Relaxed surfaces of AlRhSi6 (R-3)

Miller indices refer to the conventional cell with roughly a = 9.6 Å, c = 4.8 Å. A slab's termination, or an adsorbate's site, needn't be the most stable one. Unless it was free, the lattice is the bulk crystal's, which may come from another functional.

A (02-21) slab (8 Al, 8 Rh and 48 Si atoms), relaxed in r2SCAN:
64
Lattice="6.4269 0 0 1.6161 12.7517 0 0 0 26.9592" pbc="T T F"
Al 0.108 0.674 7.472
Si 4.17 1.484 7.906
Si 2.048 2.711 7.872
Si 2.855 9.208 7.924
Si 4.767 7.988 8.136
Si 6.214 4.466 8.907
Rh 2.067 4.991 8.912
Si 4.301 5.81 8.875
Rh 2.783 11.536 8.882
Si 5.103 12.223 8.904
Si 6.983 10.853 8.958
Si 2.032 7.414 9.351
Si 1.318 1.113 9.61
Si 5.583 2.297 9.699
Si 6.424 8.65 9.653
Al 3.219 3.274 10.058
Al 4.041 9.804 10.073
Si 0.949 5.018 11.051
Si 5.296 6.238 11.072
Si 1.779 11.426 11.101
Si 6.099 12.608 11.107
Si 2.864 7.894 11.601
Si 2.079 1.536 11.805
Rh 4.428 2.254 11.931
Rh 5.231 8.649 11.887
Si 7.595 9.436 12.244
Si 6.774 3.076 12.299
Si 4.313 4.628 12.533
Si 5.156 11.006 12.569
Si 2.293 5.892 12.781
Si 3.137 12.241 12.874
Al 5.654 0.86 13.436
Al 6.391 7.349 13.523
Si 4.098 8.721 14.086
Si 3.325 2.318 14.178
Si 1.306 3.582 14.427
Si 2.079 9.955 14.39
Si 5.272 5.133 14.66
Si 6.067 11.525 14.716
Rh 1.191 5.956 15.028
Rh 2.004 12.312 15.072
Si 3.54 6.673 15.154
Si 2.754 0.316 15.358
Si 0.323 1.972 15.887
Si 4.67 3.192 15.908
Si 1.136 8.354 15.852
Si 5.456 9.535 15.858
Al 2.4 4.935 16.902
Al 3.194 11.157 16.886
Si 6.463 5.913 17.26
Si 4.301 7.097 17.35
Si 7.238 12.311 17.306
Si 3.587 0.795 17.608
Rh 3.551 3.219 18.047
Si 6.679 10.109 18.001
Si 1.318 2.4 18.084
Si 5.831 3.744 18.052
Si 2.132 8.738 18.055
Rh 4.452 9.425 18.077
Si 0.852 0.222 18.823
Si 4.38 11.753 19.035
Si 3.571 5.499 19.087
Si 1.449 6.726 19.053
Al 5.511 7.536 19.487

A (02-21) slab (4 Al, 4 Rh and 24 Si atoms), relaxed in r2SCAN with the first 13 atoms held:
32
Lattice="6.4269 0 0 -0.808 6.3759 0 0 0 26.2749" pbc="T T F"
Si 5.497 2.764 10.952
Rh 4.416 5.011 11.218
Si 4.144 0.882 11.483
Si 2.051 4.635 11.961
Si 1.127 2.444 12.111
Al 0 0 12.795
Si 4.492 3.932 13.48
Si 3.568 1.741 13.63
Si 1.475 5.494 14.107
Rh 1.203 1.365 14.373
Si 0.122 3.612 14.638
Si 5.265 0.989 15.116
Si 3.532 5.174 15.266
Si 4.193 2.54 7.275
Si 5.169 4.608 7.486
Si 2.851 0.139 8.177
Rh 1.965 2.301 8.24
Si 0.945 4.45 8.209
Si 6.047 1.97 8.711
Si 4.25 6.166 8.974
Al 3.456 3.68 9.445
Si 2.085 1.202 10.353
Si 0.369 5.367 10.426
Al 2.091 2.733 16.259
Si 1.299 0.224 16.606
Si -0.413 4.308 16.783
Si 4.674 1.934 17.334
Si 2.722 6.273 17.38
Rh 3.672 4.146 17.474
Si 0.324 1.533 18.381
Si 1.285 3.768 18.485
Al 5.447 5.449 18.918

A (12-32) slab (6 Al, 6 Rh and 36 Si atoms), relaxed in r2SCAN:
48
Lattice="6.4269 0 0 -2.4054 10.507 0 0 0 24.3616" pbc="T T F"
Si -0.775 8.302 7.148
Si 5.15 3.388 7.228
Si 0.461 10.475 7.343
Al 0.606 5.385 7.369
Rh 5.156 0.864 7.562
Si 1.038 1.395 7.738
Si 3.024 4.544 7.653
Si 3.417 9.096 7.766
Al 3.934 2.124 9.125
Si 1.64 3.233 9.122
Si 2.071 7.709 9.223
Si 3.735 6.052 9.308
Rh -0.281 6.876 9.269
Si -0.628 9.421 9.306
Si -0.49 4.393 9.382
Si 6.227 0.256 9.628
Si 2.503 9.3 10.968
Si 2.892 0.049 11.139
Si 2.764 4.982 11.225
Al -1.638 7.593 11.169
Rh 2.817 2.488 11.279
Si 5.174 3.267 11.325
Si 0.501 1.671 11.399
Si 0.695 6.141 11.404
Si -0.677 4.91 12.957
Si 1.272 7.784 13.037
Si -0.482 9.38 12.962
Si 3.681 6.069 13.137
Rh 3.629 8.563 13.082
Si 5.959 0.495 13.222
Al 1.657 3.457 13.193
Si 3.943 1.75 13.394
Si 2.624 0.288 14.734
Si 0.508 6.658 14.98
Si 0.647 1.63 15.056
Si 4.374 3.342 15.138
Rh 0.3 4.174 15.093
Si 2.71 4.998 15.054
Si -1.621 7.818 15.24
Al 2.511 8.927 15.236
Si 3.029 1.955 16.595
Si -1.02 9.656 16.624
Si 3.422 6.507 16.708
Rh 1.29 10.187 16.8
Si 5.985 0.576 17.018
Al -0.587 5.665 16.992
Si 1.296 7.663 17.134
Si 0.793 2.748 17.214

A (3-2-12) slab (6 Al, 6 Rh and 36 Si atoms), relaxed in r2SCAN with the first 18 atoms held:
48
Lattice="6.4269 0 0 2.4054 10.507 0 0 0 25.7676" pbc="T T F"
Si 3.336 7.317 10.94
Si 4.689 9.272 10.999
Si 3.568 1.41 11.331
Si 4.492 3.545 11.845
Rh 1.203 0.828 11.927
Al 5.619 6.082 11.927
Si 6.746 8.619 12.008
Si 5.265 0.246 12.522
Si 6.549 2.892 12.854
Si 1.475 4.846 12.913
Si 2.76 7.492 13.245
Al 2.405 1.656 13.841
Rh 6.822 6.91 13.841
Si 3.684 9.626 13.76
Si 3.532 4.193 13.922
Si 4.457 6.328 14.437
Si 4.689 0.421 14.828
Si 5.741 8.973 14.769
Si 3.304 10.441 7.314
Si 7.811 7.229 7.547
Si 2.025 1.967 8.106
Al 2.451 4.568 8.2
Rh 7.478 9.646 8.258
Si 3.649 7.092 8.5
Si 5.026 9.241 8.53
Si 4.123 1.213 8.943
Si 6.764 5.807 9.314
Si 5.337 3.155 9.476
Al 0.312 0.075 9.738
Si 7.73 7.988 9.896
Rh 4.369 5.267 9.965
Si 1.094 2.596 10.205
Si 2.043 4.749 10.677
Si 5.982 2.989 15.09
Si 6.93 5.142 15.563
Rh 3.655 2.471 15.803
Si 2.699 10.257 15.871
Al 7.713 7.663 16.029
Si 2.687 4.583 16.291
Si 1.261 1.931 16.454
Si 3.901 6.525 16.825
Si 5.403 9.004 17.238
Si 4.375 0.646 17.267
Rh 2.951 8.599 17.509
Al 5.573 3.17 17.567
Si 5.999 5.771 17.662
Si 0.213 0.509 18.221
Si 7.126 7.804 18.453
